Relaxed structures from a DFT study of interstitial C at the asymmetric 48.9° grain boundary (1 -4 0)/(-10 -2 7) (Σ51) in bcc Mo

They can include metastable forms and reference structures, such as a clean host or a free molecule. Learned potentials proposed many of the starting structures, and made any amorphous part.

The boundary with its guests taken out again (Mo255), relaxed in r2SCAN:
255
Lattice="9.4523 0 0.0033 0 12.991 -0.0096 -3.4176 -0.8425 33.0293" pbc="T T T"
Mo 0.79 4.009 0.176
Mo 3.94 4.007 0.169
Mo 7.09 4.01 0.164
Mo 2.36 12.036 0.586
Mo 5.515 12.036 0.587
Mo 8.669 12.036 0.577
Mo 7.092 7.071 0.95
Mo 0.785 7.071 0.959
Mo 3.937 7.073 0.975
Mo 2.366 2.101 1.32
Mo 5.523 2.096 1.32
Mo 8.672 2.086 1.331
Mo 3.931 10.131 1.738
Mo 7.085 10.123 1.746
Mo 0.785 10.125 1.757
Mo 2.359 5.171 2.071
Mo 5.511 5.165 2.062
Mo 8.669 5.155 2.086
Mo 0.795 0.177 2.516
Mo 3.945 0.183 2.491
Mo 7.105 0.181 2.492
Mo 2.352 8.227 2.905
Mo 5.501 8.234 2.875
Mo 8.659 8.216 2.879
Mo 0.798 3.234 3.223
Mo 3.94 3.249 3.206
Mo 7.101 3.228 3.202
Mo 2.356 11.277 3.672
Mo 5.511 11.278 3.66
Mo 8.669 11.273 3.655
Mo 7.075 6.325 3.942
Mo 0.772 6.328 3.996
Mo 3.911 6.341 4.019
Mo 2.377 1.336 4.378
Mo 5.55 1.326 4.372
Mo 8.701 1.29 4.435
Mo 0.789 9.35 4.844
Mo 3.911 9.397 4.795
Mo 7.076 9.352 4.812
Mo 2.373 4.428 5.037
Mo 5.477 4.394 5.041
Mo 8.66 4.341 5.087
Mo 0.8 12.417 5.645
Mo 3.964 12.426 5.558
Mo 7.1 12.419 5.56
Mo 5.488 7.511 5.896
Mo 8.633 7.441 5.967
Mo 2.321 7.489 5.996
Mo 7.152 2.434 6.231
Mo 4.057 2.483 6.212
Mo 0.8 2.467 6.292
Mo 8.645 10.433 6.605
Mo 5.437 10.545 6.719
Mo 6.944 5.474 6.752
Mo 2.272 10.556 6.806
Mo 0.671 5.52 6.893
Mo 3.957 5.75 7.124
Mo 2.634 0.715 7.403
Mo 5.63 0.69 7.551
Mo -0.59 0.591 7.687
Mo 2.569 3.748 7.798
Mo 4.017 8.703 7.754
Mo 5.561 3.698 8.094
Mo 7.181 8.534 8.09
Mo 6.963 11.531 8.423
Mo 8.271 3.192 8.539
Mo 0.457 8.154 8.638
Mo 8.005 5.908 8.797
Mo -0.016 10.73 8.999
Mo 1.245 2.417 9.371
Mo 1.023 5.349 9.383
Mo 1.817 -0.207 9.528
Mo 2.533 10.235 9.562
Mo 4.035 2.142 9.748
Mo 2.962 7.502 9.685
Mo 3.588 4.895 9.928
Mo 4.526 12.545 9.87
Mo 5.151 9.906 10.008
Mo 5.616 7.249 10.119
Mo 6.693 1.851 10.375
Mo 6.195 4.564 10.475
Mo 7.773 9.528 10.717
Mo 7.259 12.233 10.759
Mo -1.136 6.937 10.976
Mo -0.663 4.126 11.101
Mo -0.215 1.443 11.155
Mo 0.932 9.106 11.424
Mo 0.392 11.774 11.386
Mo 1.458 6.472 11.626
Mo 1.98 3.717 11.733
Mo 2.498 1.08 11.812
Mo 3.057 11.389 11.94
Mo 3.576 8.734 12.043
Mo 4.102 6.071 12.206
Mo 4.615 3.34 12.307
Mo 5.103 0.714 12.367
Mo 5.647 11.024 12.515
Mo 6.163 8.374 12.632
Mo 6.695 5.691 12.823
Mo 7.211 2.982 12.941
Mo 7.726 0.34 13.085
Mo -1.181 10.633 13.215
Mo -0.663 7.989 13.341
Mo -0.132 5.289 13.476
Mo 0.391 2.608 13.603
Mo 0.921 -0.055 13.728
Mo 1.462 10.255 13.847
Mo 1.976 7.596 13.979
Mo 2.506 4.906 14.102
Mo 3.034 2.229 14.229
Mo 3.561 12.552 14.333
Mo 4.082 9.881 14.473
Mo 4.604 7.215 14.595
Mo 5.13 4.529 14.73
Mo 5.648 1.853 14.856
Mo 6.168 12.18 14.966
Mo 6.692 9.509 15.1
Mo 7.222 6.834 15.234
Mo 7.747 4.148 15.371
Mo -1.175 1.474 15.505
Mo -0.652 11.792 15.627
Mo -0.127 9.12 15.758
Mo 0.399 6.443 15.884
Mo 0.922 3.767 16.016
Mo 1.455 1.093 16.139
Mo 1.972 11.416 16.263
Mo 2.501 8.739 16.39
Mo 3.023 6.062 16.515
Mo 3.546 3.385 16.639
Mo 4.074 0.708 16.767
Mo 4.591 11.031 16.891
Mo 5.124 8.357 17.014
Mo 5.647 5.681 17.146
Mo 6.173 3.004 17.272
Mo 6.698 0.332 17.403
Mo 7.221 10.65 17.525
Mo -1.701 7.976 17.659
Mo -1.176 5.29 17.795
Mo -0.646 2.615 17.93
Mo -0.122 -0.056 18.064
Mo 0.398 10.271 18.174
Mo 0.916 7.595 18.3
Mo 1.442 4.909 18.435
Mo 1.964 2.243 18.557
Mo 2.485 -0.428 18.697
Mo 3.012 9.895 18.801
Mo 3.54 7.218 18.928
Mo 4.07 4.528 19.051
Mo 4.584 1.869 19.183
Mo 5.125 12.179 19.302
Mo 5.655 9.516 19.427
Mo 6.178 6.835 19.554
Mo 6.709 4.135 19.689
Mo 7.227 1.491 19.814
Mo -1.68 11.784 19.944
Mo -1.165 9.142 20.089
Mo -0.649 6.433 20.207
Mo -0.117 3.75 20.398
Mo 0.399 1.1 20.514
Mo 1.432 8.784 20.722
Mo 0.944 11.41 20.663
Mo 1.944 6.053 20.823
Mo 2.47 3.39 20.987
Mo 2.989 0.735 21.09
Mo 3.548 11.044 21.217
Mo 4.066 8.407 21.297
Mo 4.588 5.652 21.404
Mo 5.654 0.35 21.644
Mo 5.114 3.018 21.606
Mo 6.709 7.998 21.929
Mo 6.261 10.681 21.875
Mo -2.27 5.187 22.05
Mo -1.213 -0.109 22.271
Mo -1.727 2.596 22.313
Mo -0.149 7.56 22.554
Mo -0.647 10.273 22.655
Mo 0.43 4.875 22.911
Mo 0.895 2.218 23.021
Mo 2.458 7.229 23.102
Mo 1.521 -0.421 23.16
Mo 3.085 4.622 23.345
Mo 2.011 9.982 23.282
Mo 3.513 1.889 23.468
Mo 4.229 12.331 23.502
Mo 5.023 6.775 23.647
Mo 4.801 9.707 23.659
Mo 6.062 1.394 24.031
Mo -1.959 6.216 24.232
Mo 5.59 3.97 24.392
Mo -2.225 8.932 24.491
Mo -0.917 0.593 24.607
Mo -1.135 3.59 24.94
Mo 0.485 8.426 24.936
Mo 3.477 8.376 25.231
Mo 2.029 3.421 25.276
Mo 6.637 11.533 25.343
Mo 0.416 11.434 25.479
Mo 3.412 11.409 25.627
Mo 2.089 6.374 25.906
Mo 5.375 6.604 26.137
Mo 3.774 1.568 26.224
Mo 0.609 1.579 26.31
Mo -0.897 6.65 26.278
Mo -2.599 1.691 26.425
Mo 5.246 9.657 26.738
Mo 1.989 9.641 26.818
Mo -1.106 9.69 26.799
Mo 3.725 4.635 27.034
Mo 0.558 4.613 27.134
Mo -2.587 4.683 27.062
Mo 5.246 -0.293 27.385
Mo -1.054 -0.295 27.47
Mo 2.082 -0.302 27.472
Mo -2.614 7.783 27.943
Mo 0.569 7.73 27.988
Mo 3.673 7.696 27.993
Mo 2.135 2.727 28.235
Mo -1.03 2.772 28.218
Mo 5.257 2.774 28.185
Mo -2.655 10.834 28.595
Mo 0.496 10.798 28.658
Mo 3.669 10.788 28.652
Mo 2.135 5.783 29.011
Mo 5.274 5.796 29.034
Mo -1.029 5.799 29.088
Mo 0.535 0.846 29.37
Mo 3.69 0.847 29.358
Mo -2.623 0.851 29.374
Mo -1.055 8.896 29.828
Mo 2.107 8.875 29.824
Mo 5.248 8.89 29.807
Mo 3.694 3.897 30.124
Mo -2.613 3.908 30.15
Mo 0.546 3.89 30.155
Mo -1.058 11.943 30.537
Mo 2.101 11.941 30.538
Mo 5.251 11.947 30.514
Mo -2.623 6.969 30.944
Mo 0.536 6.959 30.968
Mo 3.687 6.954 30.959
Mo -1.039 2.002 31.284
Mo 2.115 1.993 31.292
Mo 5.261 1.999 31.273
Mo -2.626 10.038 31.699
Mo 0.523 10.028 31.709
Mo 3.68 10.023 31.71
Mo -1.046 5.053 32.08
Mo 2.109 5.051 32.055
Mo 5.262 5.054 32.071
Mo 0.531 0.088 32.443
Mo 3.686 0.088 32.444
Mo -2.623 0.088 32.453
Mo -1.044 8.114 32.866
Mo 2.106 8.117 32.86
Mo 5.256 8.115 32.854
